Relaxed surfaces of FePd3 (Pm-3m)

Miller indices refer to the conventional cell with roughly a = 3.9 Å. A slab's termination, or an adsorbate's site, needn't be the most stable one. Unless it was free, the lattice is the bulk crystal's, which may come from another functional.

A (111) slab with H added as an adsorbate (Fe4HPd12, net moment 17 μB), relaxed in RPBE with the first 8 atoms held:
17
Lattice="5.553 0 0 2.7765 4.8091 0 0 0 21.081" pbc="T T F"
Pd 1.403 0.81 5.874
Pd 4.15 0.81 5.874
Pd 2.777 3.189 5.874
Fe 5.553 3.206 6.07
Fe 2.777 1.603 8.031
Pd 5.553 1.595 8.165
Pd 4.158 4.012 8.165
Pd 6.948 4.012 8.165
Pd 2.777 0.01 10.418
Pd 1.397 2.399 10.418
Pd 4.156 2.399 10.418
Fe 0 0 10.537
Fe 5.553 3.206 12.48
Pd 1.383 0.799 12.736
Pd 4.17 0.799 12.736
Pd 2.777 3.212 12.736
H 0 0 13.63

A (111) slab with H added as an adsorbate (Fe4HPd12, net moment 16.8 μB), relaxed in RPBE with the first 8 atoms held:
17
Lattice="5.553 0 0 2.7765 4.8091 0 0 0 21.081" pbc="T T F"
Pd 1.403 0.81 5.874
Pd 4.15 0.81 5.874
Pd 2.777 3.189 5.874
Fe 5.553 3.206 6.07
Fe 2.777 1.603 8.031
Pd 5.553 1.595 8.165
Pd 4.158 4.012 8.165
Pd 6.948 4.012 8.165
Pd 2.777 0.008 10.415
Pd 1.396 2.4 10.415
Pd 4.157 2.4 10.415
Fe 0 0 10.492
Fe 5.553 3.206 12.506
Pd 1.357 0.783 12.728
Pd 4.196 0.783 12.728
Pd 2.777 3.242 12.728
H 2.777 1.603 13.498

A (111) slab with H added as an adsorbate (Fe4HPd12, net moment 17.1 μB), relaxed in RPBE with the first 8 atoms held:
17
Lattice="5.553 0 0 2.7765 4.8091 0 0 0 21.081" pbc="T T F"
Pd 1.403 0.81 5.874
Pd 4.15 0.81 5.874
Pd 2.777 3.189 5.874
Fe 5.553 3.206 6.07
Fe 2.777 1.603 8.031
Pd 5.553 1.595 8.165
Pd 4.158 4.012 8.165
Pd 6.948 4.012 8.165
Pd 2.763 0.018 10.402
Pd 4.143 2.407 10.402
Pd 6.931 2.411 10.437
Fe 5.546 0.004 10.521
Fe 5.553 3.206 12.51
Pd 1.386 0.806 12.723
Pd 4.189 0.787 12.673
Pd 2.772 3.206 12.723
H 4.123 4.032 13.573

A (111) slab with S added as an adsorbate (Fe4Pd12S, net moment 17.1 μB), relaxed in RPBE with the first 8 atoms held:
17
Lattice="5.553 0 0 2.7765 4.8091 0 0 0 21.081" pbc="T T F"
Pd 1.403 0.81 5.874
Pd 4.15 0.81 5.874
Pd 2.777 3.189 5.874
Fe 5.553 3.206 6.07
Fe 2.777 1.603 8.031
Pd 5.553 1.595 8.165
Pd 4.158 4.012 8.165
Pd 6.948 4.012 8.165
Pd 1.396 2.39 10.403
Pd 4.157 2.39 10.403
Pd 5.553 4.808 10.418
Fe 2.777 4.766 10.511
Fe 5.553 3.24 12.569
Pd 1.407 0.767 12.71
Pd 4.146 0.767 12.71
Pd 2.777 3.207 12.698
S 5.553 1.788 14.275

A (111) slab with S added as an adsorbate (Fe4Pd12S, net moment 17 μB), relaxed in RPBE with the first 8 atoms held:
17
Lattice="5.553 0 0 2.7765 4.8091 0 0 0 21.081" pbc="T T F"
Pd 1.403 0.81 5.874
Pd 4.15 0.81 5.874
Pd 2.777 3.189 5.874
Fe 5.553 3.206 6.07
Fe 2.777 1.603 8.031
Pd 5.553 1.595 8.165
Pd 4.158 4.012 8.165
Pd 6.948 4.012 8.165
Pd 2.778 0.003 10.414
Pd 1.391 2.405 10.414
Pd 4.147 2.394 10.397
Fe 8.305 4.795 10.498
Fe 5.559 3.21 12.544
Pd 1.284 0.741 12.65
Pd 4.08 0.729 12.739
Pd 2.671 3.168 12.739
S 4.333 2.502 14.258
